Relaxed crystal structures

BaMn(CO3)2 (R-3m), relaxed in r2SCAN:
{"group": "R-3m", "cell": {"a": 5.096, "c": 17.046}, "sites": [["Ba", "3a", 0, 0, 0], ["Mn", "3b", 0, 0, 0.5], ["C", "6c", 0, 0, 0.2442], ["O", "18h", 0.1455, 0.291, 0.2462]]}

RbFe(CO3)2 (R-3m), relaxed in r2SCAN:
{"group": "R-3m", "cell": {"a": 4.998, "c": 17.58}, "sites": [["Rb", "3a", 0, 0, 0], ["Fe", "3b", 0, 0, 0.5], ["C", "6c", 0, 0, 0.2318], ["O", "18h", 0.1479, 0.2958, 0.2344]]}

BaNi(CO3)2 (R-3c), relaxed in r2SCAN:
{"group": "R-3c", "cell": {"a": 4.964, "c": 34.322}, "sites": [["Ba", "6a", 0, 0, 0.25], ["Ni", "6b", 0, 0, 0], ["C", "12c", 0, 0, 0.1327], ["O", "36f", 0.075, 0.2883, 0.1314]]}

RbCr(CO3)2 (R-3), relaxed in r2SCAN:
{"group": "R-3", "cell": {"a": 4.793, "c": 19.278}, "sites": [["Rb", "3a", 0, 0, 0], ["Cr", "3b", 0, 0, 0.5], ["C", "6c", 0, 0, 0.2233], ["O", "18f", 0.0509, 0.2897, 0.2255]]}

CsFe(CO3)2 (R-3), relaxed in r2SCAN:
{"group": "R-3", "cell": {"a": 4.883, "c": 20.427}, "sites": [["Cs", "3a", 0, 0, 0], ["Fe", "3b", 0, 0, 0.5], ["C", "6c", 0, 0, 0.2214], ["O", "18f", 0.0654, 0.2894, 0.2235]]}

TlFe(CO3)2 (R-3c), relaxed in r2SCAN:
{"group": "R-3c", "cell": {"a": 4.852, "c": 37.984}, "sites": [["Tl", "6a", 0, 0, 0.25], ["Fe", "6b", 0, 0, 0], ["C", "12c", 0, 0, 0.1371], ["O", "36f", 0.059, 0.289, 0.1361]]}

KFe(CO3)2 (Pa-3), relaxed in r2SCAN:
{"group": "Pa-3", "cell": {"a": 7.592}, "sites": [["K", "4b", 0.5, 0.5, 0.5], ["Fe", "4a", 0, 0, 0], ["C", "8c", 0.3001, 0.3001, 0.3001], ["O", "24d", 0.3188, 0.4137, 0.1762]]}

CsCo(CO3)2 (R-3), relaxed in r2SCAN:
{"group": "R-3", "cell": {"a": 4.638, "c": 20.863}, "sites": [["Cs", "3a", 0, 0, 0], ["Co", "3b", 0, 0, 0.5], ["C", "6c", 0, 0, 0.2162], ["O", "18f", 0.0415, 0.2954, 0.219]]}

AgFe(CO3)2 (R-3), relaxed in r2SCAN:
{"group": "R-3", "cell": {"a": 4.795, "c": 16.254}, "sites": [["Ag", "3a", 0, 0, 0], ["Fe", "3b", 0, 0, 0.5], ["C", "6c", 0, 0, 0.2371], ["O", "18f", 0.0432, 0.2867, 0.2383]]}

CsFe(CO3)2 (P-3), relaxed in r2SCAN:
{"group": "P-3", "cell": {"a": 4.805, "c": 7.445}, "sites": [["Cs", "1b", 0, 0, 0.5], ["Fe", "1a", 0, 0, 0], ["C", "2d", "1/3", "2/3", 0.1522], ["O", "6g", 0.2857, 0.3788, 0.1572]]}

RbRu(CO3)2 (R-3), relaxed in r2SCANh:
{"group": "R-3", "cell": {"a": 4.808, "c": 19.615}, "sites": [["Rb", "3a", 0, 0, 0], ["Ru", "3b", 0, 0, 0.5], ["C", "6c", 0, 0, 0.223], ["O", "18f", 0.0277, 0.2791, 0.2251]]}

BaFe(CO3)2 (R-3m), relaxed in r2SCAN:
{"group": "R-3m", "cell": {"a": 5.068, "c": 16.698}, "sites": [["Ba", "3a", 0, 0, 0], ["Fe", "3b", 0, 0, 0.5], ["C", "6c", 0, 0, 0.2416], ["O", "18h", 0.1463, 0.2926, 0.2441]]}

RbFe(CO3)2 (R-3m), relaxed in HSE06:
{"group": "R-3m", "cell": {"a": 4.987, "c": 18.097}, "sites": [["Rb", "3a", 0, 0, 0], ["Fe", "3b", 0, 0, 0.5], ["C", "6c", 0, 0, 0.2299], ["O", "18h", 0.1476, 0.2952, 0.2325]]}

RbFe(CO3)2 (R-3), relaxed in r2SCAN:
{"group": "R-3", "cell": {"a": 4.872, "c": 19.021}, "sites": [["Rb", "3a", 0, 0, 0], ["Fe", "3b", 0, 0, 0.5], ["C", "6c", 0, 0, 0.2257], ["O", "18f", 0.0635, 0.2894, 0.2277]]}

RbFe(CO3)2 (P-421m), relaxed in r2SCAN:
{"group": "P-42_1m", "cell": {"a": 7.464, "c": 6.644}, "sites": [["Rb", "2c", 0, 0.5, 0.4265], ["Fe", "2b", 0, 0, 0.5], ["C", "4e", 0.7381, 0.2381, 0.1214], ["O", "4e", 0.6512, 0.1512, 1.0231], ["O", "8f", 0.1403, 0.1055, 0.3608]]}

RbFe(CO3)2 (P-421m), relaxed in r2SCAN:
{"group": "P-42_1m", "cell": {"a": 7.417, "c": 5.502}, "sites": [["Rb", "2c", 0, 0.5, 0.481], ["Fe", "2a", 0, 0, 0], ["C", "4e", 0.2356, 0.7356, 0.9159], ["O", "4e", 0.2299, 0.7299, 0.1425], ["O", "8f", 0.1561, 0.1337, 0.2109]]}
